Relaxed crystal structures

Sr6Mg23 (Fm-3m), relaxed in r2SCAN:
{"group": "Fm-3m", "cell": {"a": 14.894}, "sites": [["Sr", "24e", 0.2925, 0, 0], ["Mg", "4a", 0, 0, 0], ["Mg", "24d", 0, 0.25, 0.25], ["Mg", "32f", 0.1223, 0.1223, 0.1223], ["Mg", "32f", 0.3248, 0.3248, 0.3248]]}

SrMg2 (P63/mmc), relaxed in PBEsol:
{"group": "P6_3/mmc", "cell": {"a": 6.397, "c": 10.318}, "sites": [["Sr", "4f", "1/3", "2/3", 0.0605], ["Mg", "2a", 0, 0, 0], ["Mg", "6h", 0.8333, 0.6666, 0.25]]}
